Relaxed structures: P63/mmc Hf(10-11) on I-42d CuBSe2(110)

2 cells of Hf(10-11) on 1 of CuBSe2(110), with [1-210] along [1-11]; the film is strained by +3.0% and −4.2% in the plane and +0.3% along its normal. The learned potential PET-MAD placed the film on the substrate, for up to three pairs of terminations. DFT then relaxed up to 6 Å on each side of the interface, with the rest of the substrate held and the rest of the film rigid, and the same atoms of each slab alone.

The interface (10 B, 10 Cu, 20 Hf and 20 Se atoms), relaxed in r2SCAN+rVV10:
60
Lattice="6.0952 0 0 -1.5329 5.8993 0 0 0 43.2" pbc="T T F"
Se 5.229 0.95 7.091
Se 1.321 3.395 7.745
Cu 1.894 5.713 8.022
B -0.532 2.562 8.09
Cu 5.966 0.221 9.255
Se 4.337 3.617 9.286
B 2.36 2.938 9.465
Se 2.181 0.868 9.673
Se 1.467 3.819 11.165
Cu -0.732 2.962 11.347
B 1.508 5.894 11.345
Se 5.033 0.606 11.48
Se 1.989 0.601 13.024
B 0 0 13.196
Cu 2.281 2.95 13.196
Se 4.48 3.823 13.368
Se 5.247 0.874 14.888
Cu 3.048 0 15.06
B -0.767 2.95 15.06
Se 1.222 3.551 15.232
Se 4.27 3.551 16.753
Cu 0 0 16.924
B 2.281 2.95 16.924
Se 2.199 0.874 17.096
Se 1.433 3.823 18.617
B 3.048 0 18.789
Cu -0.767 2.95 18.789
Se 5.037 0.601 18.961
Se 2 0.539 20.491
B -1.51 5.812 20.631
Cu 1.956 2.909 20.769
Se 4.381 3.77 20.809
B -0.212 2.881 21.819
Se 5.402 0.922 22.311
Cu 3.132 0.021 22.554
Se 1.229 3.579 22.883
Se 4.321 3.937 24.605
Cu 0.033 0.951 24.743
Se 2.748 0.647 24.924
B -0.079 3.012 25.261
Hf -0.25 4.908 26.634
Hf 2.723 4.879 26.595
Hf 4.365 2.011 26.739
Hf 1.285 2.082 26.866
Hf 2.83 0.225 29.05
Hf 5.851 0.263 28.968
Hf -0.221 3.352 29.325
Hf 2.836 3.374 29.259
Hf 1.3 1.604 31.434
Hf 4.347 1.604 31.434
Hf 1.3 4.738 31.763
Hf 4.348 4.738 31.763
Hf -0.224 2.99 33.869
Hf 2.824 2.99 33.869
Hf 1.311 0.224 34.265
Hf 4.359 0.224 34.265
Hf 1.301 4.303 36.241
Hf 4.348 4.303 36.241
Hf -0.22 1.603 36.511
Hf 2.828 1.603 36.511

The slab of I-42d CuBSe2(110) alone (10 B, 10 Cu and 20 Se atoms), relaxed in r2SCAN+rVV10:
40
Lattice="6.0952 0 0 -1.5329 5.8993 0 0 0 32" pbc="T T F"
Se 5.229 0.95 7.089
Se 1.321 3.395 7.743
Cu 1.894 5.713 8.02
B -0.532 2.562 8.088
Cu 5.966 0.221 9.253
Se 4.337 3.617 9.284
B 2.36 2.938 9.464
Se 2.181 0.868 9.671
Se 1.467 3.819 11.164
Cu -0.732 2.962 11.345
B 1.508 5.894 11.343
Se 5.033 0.606 11.478
Se 1.989 0.601 13.022
B 0 0 13.194
Cu 2.281 2.95 13.194
Se 4.48 3.823 13.366
Se 5.247 0.874 14.887
Cu 3.048 0 15.059
B -0.767 2.95 15.059
Se 1.222 3.551 15.231
Se 4.27 3.551 16.751
Cu 0 0 16.923
B 2.281 2.95 16.923
Se 2.199 0.874 17.095
Se 1.433 3.823 18.616
B 3.048 0 18.788
Cu -0.767 2.95 18.788
Se 5.037 0.601 18.959
Se 1.985 0.594 20.51
Cu 2.299 2.954 20.648
B 4.548 5.883 20.64
Se 4.501 3.811 20.816
Se 5.233 0.873 22.31
B -0.689 2.948 22.506
Se 1.274 3.636 22.699
Cu 2.907 0.285 22.785
B 2.507 2.507 23.838
Cu -1.181 5.701 23.991
Se 4.355 3.365 24.228
Se 2.143 0.953 24.932

The strained slab of P63/mmc Hf(10-11) alone (20 Hf atoms), relaxed in r2SCAN+rVV10:
20
Lattice="6.0952 0 0 -1.5329 5.8993 0 0 0 23.04" pbc="T T F"
Hf 0.087 4.536 6.594
Hf 3.135 4.536 6.594
Hf 1.614 1.827 6.91
Hf 4.661 1.826 6.91
Hf -1.437 5.863 8.892
Hf 1.611 5.863 8.892
Hf 0.09 3.097 9.227
Hf 3.138 3.097 9.228
Hf 1.615 1.379 11.356
Hf 4.663 1.379 11.356
Hf 1.616 4.513 11.685
Hf 4.664 4.513 11.685
Hf 0.092 2.764 13.791
Hf 3.14 2.764 13.791
Hf 0.094 5.898 14.186
Hf 3.141 5.898 14.186
Hf 1.616 4.078 16.163
Hf 4.664 4.078 16.163
Hf 0.096 1.377 16.433
Hf 3.144 1.377 16.433
